Relaxed structures: amorphous Sb19Ge14Te36S31

A learned potential made each cell by melting and quenching, and DFT then relaxed it at 0 K.

A cell of the glass, with its volume free (Ge14S30Sb18Te35), relaxed in r2SCAN+rVV10:
97
Lattice="14.526 0 0 0 14.526 0 0 0 14.526" pbc="T T T"
S 0.196 5.167 0.002
Sb 9.201 8.092 0.24
Ge 1.251 7.066 0.559
Te 1.724 1.087 0.796
S 12.512 2.235 0.888
Sb 13.93 10.137 1.083
Ge 8.614 13.64 1.109
Ge 13.77 0.469 1.286
Te 11.692 5.963 1.353
S 3.231 6.478 1.358
S 1.416 11.55 1.35
Te 6.755 1.039 1.656
Te 8.753 3.401 2.243
Ge 6.877 10.337 2.17
S 0.259 8.117 2.295
Te 9.444 10.065 2.315
S 6.104 8.108 2.419
Sb 3.572 8.794 2.5
Sb 2.128 3.19 2.719
Sb 11.699 3.397 2.905
S 10.038 13.466 3.028
Te 9.484 6.005 3.24
S 14.522 4.324 3.304
Sb 1.58 13.102 3.265
S 13.803 14.081 3.329
Te 5.068 11.598 3.398
Te 5.416 4.067 3.764
Te 12.803 10.755 4.071
Te 6.578 0.02 4.232
Sb 10.635 0.843 4.369
Sb 12.325 7.93 4.449
S 3.744 7.581 4.746
Ge 5.932 7.725 4.751
Te 2.287 1.673 5.086
Te 0.805 11.083 5.17
Te 7.11 5.492 5.389
Te 8.279 1.619 5.761
Ge 4.169 3.285 5.933
Sb 0.109 4.493 5.871
Te 0.069 7.334 6.004
S 7.093 9.162 5.98
S 10.61 8.408 6.163
Te 11.676 13.786 6.435
Te 11.807 4.29 6.551
S 6.37 12.657 6.789
Te 3.38 9.823 7.061
Te 3.255 5.335 7.288
Ge 5.85 10.54 7.302
Te 13.793 0.816 7.478
Te 5.562 2.131 7.764
Sb 11.263 6.826 7.92
S 8.892 6.149 8.291
S 13.313 11.983 8.441
Sb 8.277 12.862 8.381
S 3.376 13.438 8.409
S 1.722 2.153 8.92
Te 14.23 5.22 9.021
Sb 1.915 11.191 9.082
S 0.27 9 9.299
Sb 3.804 3.634 9.504
Te 7.179 10.447 9.552
Ge 13.468 13.884 9.622
Ge 2.4 0.282 9.853
Te 10.661 9.591 9.941
Ge 13.161 10.282 9.892
S 7.254 14.448 9.942
Te 5.713 6.179 10.316
Sb 5.239 13.066 10.497
Sb 12.901 3.301 10.591
Sb 8.562 6.109 10.726
Te 11.231 0.002 10.808
Te 3.749 9.909 10.81
Te 1.642 6.189 10.87
S 0.712 13.804 10.995
Te 8.95 3.306 11.168
S 3.939 0.518 11.456
Te 11.948 5.717 11.696
S 13.272 11.174 11.985
S 0.085 2.605 12.218
Ge 11.207 10.363 12.385
Te 6.64 2.781 12.603
Ge 1.295 4.395 12.713
Sb 4.406 6.073 12.921
S 7.803 9.277 13.036
S 3.384 3.806 13.239
Sb 2.992 11.132 13.214
Te 0.823 8.856 13.261
Ge 11.181 13.795 13.32
S 9.952 11.894 13.377
Te 5.618 12.817 13.545
Te 10.361 4.564 13.696
S 11.415 8.594 13.745
S 9.725 0.65 14.213
S 4.39 9.354 14.25
Ge 6.382 10.476 14.285
S 13.217 13.43 14.264
Te 6.592 4.87 14.365

A cell of the glass, with its volume free (Ge14S32Sb20Te37), relaxed in r2SCAN+rVV10:
103
Lattice="14.8624 0 0 0 14.8624 0 0 0 14.8624" pbc="T T T"
S 3.709 3.682 0.034
Sb 10.501 5.495 0.253
Ge 2.09 2.17 0.444
Te 10.93 2.743 0.775
Te 12.968 6.58 1.142
Ge 4.201 12.16 1.209
Te 5.768 6.942 1.299
Sb 7.781 1.32 1.707
Ge 13.363 2.646 1.667
S 1.975 12.114 1.696
S 5.371 0.829 1.834
Te 1.613 6.39 1.812
Te 8.292 13.04 2.273
Sb 3.645 4.488 2.358
Te 3.595 8.25 2.388
S 13.724 0.599 2.538
Te 10.634 10.032 2.613
Te 10.862 14.103 2.568
S 5.375 11.174 2.9
Sb 13.057 11.461 2.878
Te 2.27 2.041 3.038
S 9.428 5.235 3.153
S 14.234 9.332 3.496
Sb 12.254 7.905 3.572
S 7.761 8.558 3.716
Te 13.69 4.111 3.833
Te 6.29 3.13 4.276
Sb 10.471 3.188 4.446
Sb 8.223 10.721 4.812
Sb 14.399 1.536 4.85
Sb 8.971 6.777 5.002
Ge 4.645 11.698 4.988
S 2.652 10.602 5.053
Ge 11.274 13.733 5.135
Te 6.289 5.721 5.242
Te 4.48 14.284 5.227
S 12.771 12.111 5.291
Sb 2.677 6.021 5.39
Te 8.216 1.796 5.697
Te 11.956 1.054 6.336
Te 0.03 6.325 6.274
S 6.172 10.794 6.334
S 9.295 13.436 6.305
S 9.855 9.941 6.575
Te 11.146 4.795 6.694
Ge 1.607 11.341 6.919
S 1.069 13.476 6.883
Te 3.454 3.804 7.084
Te 3.88 7.973 7.062
S 14.625 10.099 7.126
Ge 9.784 11.806 7.763
Te 4.955 14.45 7.883
Te 0.036 2.236 8.03
Te 7.681 7.944 8.325
Te 8.969 3.985 8.43
Sb 5.318 5.885 8.352
Sb 0.473 8.126 8.403
S 11.859 11.982 8.61
S 2.899 11.209 8.722
Te 12.603 7.453 8.97
Sb 2.445 13.631 9.045
Sb 1.576 4.422 9.156
S 8.135 11.921 9.301
Te 6.211 2.895 9.595
Te 13.157 3.522 9.767
S 10.505 0.489 9.999
Sb 9.475 6.308 10.038
Ge 8.14 9.809 10.079
Ge 11.779 13.553 10.17
S 13.79 14.491 10.409
Te 3.743 6.253 10.69
Te 14.429 10.685 11.013
Te 2.373 2.513 11.084
S 10.114 9.415 11.081
Te 6.638 0.817 11.424
Sb 12.399 1.407 11.45
Te 4.5 12.887 11.486
S 7.635 5.938 11.661
S 6.616 9.71 11.725
Sb 12.765 7.664 11.801
Sb 4.741 3.886 11.853
S 2.979 9.287 11.896
S 0.258 6.903 12.084
S 11.264 12.867 12.273
Te 11.557 5.131 12.384
Ge 0.884 8.988 12.52
Te 8.798 2.066 12.628
Ge 7.222 7.814 12.833
Ge 3.271 11.241 12.983
Ge 12.981 11.593 12.968
Sb 9.554 10.476 13.285
Te 2.583 0.167 13.765
S 5.323 7.064 13.785
S 11.848 10.089 14.181
S 14.282 12.898 14.246
Te 14.723 3.165 14.386
S 8.765 8.337 14.353
Ge 1.256 11.592 14.501
Te 7.529 3.529 14.568
S 4.676 10.535 14.591
Te 8.692 14.392 14.578
S 0.497 9.456 14.662
Sb 5.151 14.308 14.67

A cell of the glass, with its volume free (Ge14S30Sb18Te35), relaxed in r2SCAN+rVV10:
97
Lattice="14.4631 0 0 0 14.4631 0 0 0 14.4631" pbc="T T T"
S 10.614 11.64 0.017
Ge 13.099 11.427 0.108
Ge 10.093 13.843 0.113
Sb 7.478 4.911 0.239
Te 4.062 13.663 0.637
Te 12.108 0.904 0.708
S 12.731 9.14 0.655
Te 1.805 10.594 0.723
S 9.567 3.664 0.798
Te 2.592 3.539 1.276
Te 5.636 2.945 1.465
Te 9.283 7.937 1.564
Te 8.034 14.41 1.625
Te 1.574 0.066 1.742
Te 14.23 4.044 1.667
S 3.592 7.46 1.69
Sb 1.204 8.119 1.905
Ge 0.948 12.173 2.64
Te 11.376 6.543 2.695
Ge 3.258 5.547 2.782
Ge 10.078 4.272 2.872
Te 6.893 11.276 2.873
Te 12.905 11.823 3.404
Te 11.802 2.622 3.947
S 5.074 5.048 3.991
S 8.19 4.289 4.062
Sb 8.965 13.177 4.074
Te 4.922 0.986 4.485
Te 1.438 5.729 4.597
Te 6.219 9.147 4.594
Sb 8.618 7.426 4.765
Te 2.033 8.96 4.753
Te 2.133 11.811 4.96
S 10.275 9.22 5.156
Te 0.91 1.056 5.294
Sb 6.315 13.117 5.292
Te 10.038 1.209 5.554
Sb 13.796 8.504 5.747
Sb 3.841 4.894 6.14
Sb 13.642 12.426 6.08
Ge 3.185 0.709 6.441
Sb 9.01 3.818 6.423
S 4.821 7.092 6.615
S 11.608 6.138 6.866
S 14.461 3.89 6.999
Te 10.659 12.619 6.967
Ge 9.696 10.22 7.061
S 8.172 6.7 7.163
Te 7.077 10.432 7.246
S 13.664 10.304 7.325
Sb 13.337 1.755 7.486
Te 6.523 3.174 7.515
S 0.451 7.307 7.627
S 3.351 13.371 7.755
Ge 13.505 5.625 7.977
S 3.262 2.308 8.054
Te 7.364 0.247 8.154
Ge 10.095 6.952 8.309
S 11.101 2.854 8.605
Ge 4.226 7.485 8.717
S 3.266 9.502 8.7
S 10.402 9.071 8.901
Te 7.874 12.092 9.495
Sb 2.945 0.527 9.728
S 14.26 1.362 9.741
Te 2.668 5.719 9.733
S 9.678 5.726 10.147
Te 6.469 7.624 10.051
Ge 11.422 4.275 10.241
S 13.263 5.557 10.164
Te 0.877 11.663 10.44
Te 5.763 0.463 10.454
Sb 1.852 8.95 10.636
S 11.764 12.056 10.68
Sb 12.036 0.893 10.903
Sb 5.144 4.654 11.052
S 12.909 8.861 11.434
Sb 5.01 12.086 11.357
Sb 9.653 11.734 11.923
Ge 13.28 11.035 12.016
S 11.569 3.089 12.112
Te 3.341 2.69 12.176
Te 7.623 3.348 12.347
Ge 5.318 8.007 12.346
S 3.63 9.486 12.392
S 9.355 14.16 12.455
Te 2.611 13.043 12.708
Te 13.724 0.149 13.082
S 4.736 5.998 13.143
Te 9.205 7.429 13.269
Sb 14.248 4.729 13.422
S 12.088 5.959 13.365
Ge 13.228 7.877 13.387
S 6.182 12.269 13.412
Sb 5.629 1.475 13.54
Te 7.202 9.421 13.528
S 0.877 7.059 13.602

A cell of the glass, with its volume free (Ge14S32Sb20Te37), relaxed in r2SCAN+rVV10:
103
Lattice="14.8615 0 0 0 14.8615 0 0 0 14.8615" pbc="T T T"
Ge 2.442 4.3 0.083
S 10.272 0.806 0.157
Te 13.439 6.769 0.273
Te 11.491 4.499 0.38
Te 6.521 8.423 0.612
Te 4.015 9.657 0.763
Sb 9.953 6.85 1.006
Ge 11.405 12.219 1.009
S 7.041 14.84 1.037
Sb 1.509 12.742 1.159
Te 1.253 0.716 1.31
Te 7.301 3.491 1.357
S 11.851 10.057 1.353
Sb 8.972 1.362 2.221
Sb 2.523 7.109 2.203
S 3.748 13.062 2.345
Te 1.602 4.227 2.48
Te 11.599 2.957 2.765
Te 8.184 5.625 2.807
Ge 3.02 0.147 3.12
Sb 13.496 6.418 3.117
Te 7.145 11.703 3.192
S 0.218 12.155 3.209
Te 10.971 13.537 3.235
S 4.694 1.568 3.333
S 4.626 6.678 3.413
S 14.557 8.628 3.446
Sb 12.504 9.961 3.728
Sb 14.502 14.431 3.996
Te 10.999 7.527 4.052
Te 9.544 11.501 4.471
Te 2.859 9.919 4.788
S 7.544 0.229 5.112
S 1.883 14.815 5.053
Ge 4.68 8.071 5.195
Sb 5.902 13.246 5.236
Sb 3.924 2.814 5.336
Te 7.211 8.562 5.344
Te 11.255 1.415 5.573
Te 6.532 3.912 5.739
Te 11.218 4.18 5.718
S 0.499 6.208 5.654
S 0.239 2.733 6.395
Te 13.524 13.54 6.548
Ge 6.681 1.546 6.761
Sb 2.818 11.891 6.895
S 4.501 1.069 7.005
S 3.974 6.923 7.003
Sb 1.707 7.846 7.114
Ge 14.716 4.745 7.232
Te 0.065 11.216 7.155
S 6.978 12.257 7.196
Te 7.452 6.904 7.54
Sb 8.992 13.676 7.464
Sb 13.407 1.695 7.993
Te 12.313 4.513 8.345
Te 12.342 8.28 8.321
S 3.701 10.358 8.669
Te 7.821 0.934 9
Te 8.106 9.022 9.192
Te 1.264 5.862 9.256
Te 9.862 11.837 9.481
S 0.498 1.806 9.598
Te 9.159 5.068 9.573
S 2.929 13.716 9.64
Ge 14.028 7.445 10.094
Ge 3.914 11.826 10.342
Te 13.576 13.22 10.29
Sb 10.382 7.585 10.381
Te 10.846 1.387 10.549
S 3.811 2.094 10.503
S 6.103 12.259 10.488
S 0.505 9.138 10.785
Ge 14.518 0.599 11.246
Ge 3.177 0.17 11.438
S 4.484 5.399 11.633
Sb 11.048 13.194 11.631
Te 12.821 6.016 11.792
S 5.387 8.805 11.816
Ge 3.388 3.545 12.125
Sb 9.486 3.875 12.142
S 7.198 2.992 12.336
S 2.891 11.419 12.279
Te 11.647 10.286 12.377
S 8.119 14.36 12.381
Ge 6.189 13.236 12.47
Te 12.715 1.847 12.58
S 1.323 0.101 12.673
Sb 1.476 7.726 12.657
Sb 14.218 11.228 12.715
Te 0.927 3.93 12.869
Ge 3.58 9.361 12.98
Sb 7.257 9.814 13.103
S 4.554 14.597 13.131
Te 8.655 6.582 13.16
Sb 6.168 4.884 13.548
S 6.152 11.781 14.13
S 4.159 2.924 14.207
Te 13.369 13.333 14.57
Ge 8.652 14.211 14.571
S 3.31 6.39 14.847
Te 0.317 9.205 14.802
S 9.43 12.089 14.806

A cell of the glass, with its volume free (Ge14S30Sb18Te35), relaxed in r2SCAN+rVV10:
97
Lattice="14.5817 0 0 0 14.5817 0 0 0 14.5817" pbc="T T T"
Te 8.12 5.032 0.031
Te 11.919 10.336 0.341
S 4.977 7.285 0.404
Te 9.592 1.551 0.637
S 2.138 5.131 0.56
Ge 4.131 13.852 0.703
S 0.949 8.522 0.911
Ge 7.126 7.226 0.974
Sb 0.084 0.427 1.228
Sb 7.769 11.054 1.37
Sb 10.508 4.45 1.513
S 6.041 14.417 1.685
Sb 4.241 5.385 1.802
Ge 1.275 6.608 2.002
S 12.711 13.769 1.958
S 10.771 6.995 2.143
Sb 0.335 10.317 2.46
Te 2.305 13.389 2.527
S 14.056 5.492 2.702
S 5.786 10.47 2.707
Sb 5.293 1.846 2.909
S 14.252 2.021 3.097
Te 7.855 2.948 3.104
S 7.149 7.022 3.226
S 9.124 10.032 3.187
S 2.959 6.724 3.465
Ge 12.496 6.881 3.536
Ge 7.178 9.165 3.839
S 2.37 9.898 3.837
Te 9.237 13.569 3.867
Sb 12.735 0.413 4.205
S 11.169 2.315 4.26
Te 12.997 9.269 4.3
Te 2.12 3.048 4.57
Sb 9.094 1.45 5.234
Te 5.558 0.334 5.341
S 11.95 5.551 5.296
S 0.369 12.619 5.462
Sb 2.604 14.229 5.47
Te 4.321 4.362 5.676
Ge 1.867 11.004 5.69
S 6.51 9.114 5.972
S 9.997 8.512 6.242
S 3.724 12.131 6.246
Te 9.068 12.113 6.197
Te 11.848 12.087 6.251
Te 7.707 5.139 6.465
Ge 8.015 7.69 6.826
S 13.662 1.923 6.901
Ge 1.074 2.899 6.978
Ge 11.386 6.892 6.965
Ge 4.909 2.239 7.06
Te 1.201 9.064 7.207
Te 0.668 5.277 7.855
S 12.94 7.876 8.114
Te 2.743 1.317 8.297
S 6.606 2.309 8.442
Te 10.801 1.076 8.542
Sb 13.422 14.404 8.452
S 10.715 5.462 8.611
Sb 5.617 11.33 8.808
Te 12.005 11.433 8.947
S 7.692 7.821 9.023
Ge 14.502 10.471 8.997
Sb 8.058 5.386 9.249
Te 9.053 13.656 9.43
Te 3.981 9.084 9.472
S 1.238 12.231 9.456
Te 4.886 4.656 9.846
Sb 12.229 6.648 10.419
Te 4.357 13.405 10.389
Te 0.447 4.549 10.506
S 14.39 0.565 10.574
Sb 12.905 2.525 11.005
Te 7.474 10.868 10.963
Sb 5.722 2.208 11.109
Te 10.673 8.958 11.233
S 8.149 2.527 11.346
Te 0.073 9.144 11.295
Sb 2.301 11.225 11.478
Ge 8.816 0.395 11.687
Te 3.475 6.184 11.668
Te 5.294 8.302 11.836
Te 10.552 4.684 11.851
Ge 6.069 12.634 12.219
Sb 12.881 11.217 12.432
Te 11.03 0.527 13.015
S 7.272 14.22 13.188
Te 14.1 3.093 13.545
Te 3.146 1.077 13.641
Te 0.695 12.373 13.611
S 13.098 6.786 13.666
Ge 12.118 4.779 13.908
Sb 10.856 7.897 13.914
Te 5.137 2.942 13.959
Te 4.698 11.525 14.157
S 7.908 9.038 14.468

A cell of the glass, with its volume free (Ge14S32Sb20Te37), relaxed in r2SCAN+rVV10:
103
Lattice="14.8551 0 0 0 14.8551 0 0 0 14.8551" pbc="T T T"
Ge 7.516 2.847 0.297
Sb 11.257 13.089 0.383
Sb 4.139 8.493 0.549
Sb 14.048 1.655 0.724
Te 2.694 14.192 0.712
Te 8.593 12.287 0.818
Te 13.378 5.613 0.938
Te 10.048 3.014 0.983
Te 6.096 4.955 1.029
Te 6.192 0.901 1.356
Te 9.265 6.611 1.538
S 1.359 2.529 1.73
Te 5.046 10.921 1.794
Sb 1.224 5.05 1.855
Te 14.531 13.959 1.932
Te 12.135 9.867 2.047
Sb 8.359 14.488 2.586
Te 11.942 13.82 3.03
Sb 9.43 9.605 3.065
Te 13.258 7.275 3.265
Te 0.949 8.353 3.259
Te 3.859 3.623 3.511
S 7.618 3.888 3.967
S 5.638 6.94 4.043
Sb 11.934 2.138 4.096
S 6.865 13.314 4.147
Sb 1.709 2.058 4.587
Te 3.039 14.385 4.62
Te 14.572 4.897 4.78
S 9.945 7.859 4.759
S 3.473 9.629 4.826
S 10.016 11.275 4.908
S 9.874 1.215 5.107
Sb 5.678 0.374 5.17
Sb 5.769 4.792 5.3
Te 11.246 4.613 5.474
Sb 1.905 6.508 5.481
S 13.582 1.055 5.593
Ge 9.061 3.25 5.591
Ge 5.143 8.38 5.676
S 0.725 11.442 5.935
Ge 10.666 9.514 6.075
S 6.838 9.708 6.195
S 12.842 9 6.289
Ge 2.15 9.905 6.661
S 8.186 6.346 7.089
S 1.01 8.051 7.217
Ge 13.782 10.857 7.208
S 7.868 2.803 7.416
S 4.467 7.128 7.38
Te 12.058 12.709 7.387
Te 2.618 2.178 7.466
Te 5.394 13.885 7.603
Ge 13.453 1.857 7.716
Te 8.031 13.069 7.684
Ge 7.783 8.494 7.834
Sb 13.586 4.589 8.157
Te 1.849 4.772 8.203
S 9.794 9.413 8.158
S 3.571 10.588 8.258
Ge 7.448 4.746 8.467
Te 0.698 0.566 8.686
Te 11.44 0.805 9.033
S 11.027 4.465 9.008
S 5.361 4.653 9.11
Ge 4.158 8.586 9.11
S 14.651 10.649 9.264
S 12.891 7.453 9.518
Ge 10.684 6.722 10.001
Sb 13.476 12.709 10.029
Te 6.593 8.729 10.133
Sb 8.178 12.493 10.43
S 8.363 4.497 10.491
S 5.497 1.721 10.553
Te 14.165 3.712 10.817
Te 2.399 7.763 10.798
Sb 11.399 2.946 10.919
S 5.864 12.811 11.102
Ge 6.325 3.826 11.153
Te 11.405 11.094 11.296
S 8.685 14.759 11.336
Sb 3.212 2.186 11.623
Sb 13.7 6.808 11.688
S 2.974 14.616 11.656
S 4.933 5.256 12.127
Sb 2.96 10.26 12.314
Sb 6.499 0.095 12.376
Te 11.193 5.773 12.62
Te 13.185 9.577 12.79
Te 0.13 12.264 12.769
S 7.702 2.71 12.941
S 5.054 9.14 13.237
S 0.171 1.41 13.315
Ge 1.42 14.377 13.29
Te 9.109 9.493 13.398
S 4.095 2.191 13.913
Te 2.017 5.582 14.005
Ge 4.281 4.408 14.08
Te 10.967 0.92 14.202
Te 7.537 7.25 14.325
Te 4.532 12.422 14.428
Sb 11.257 8.111 14.563
Te 1.619 9.592 14.66
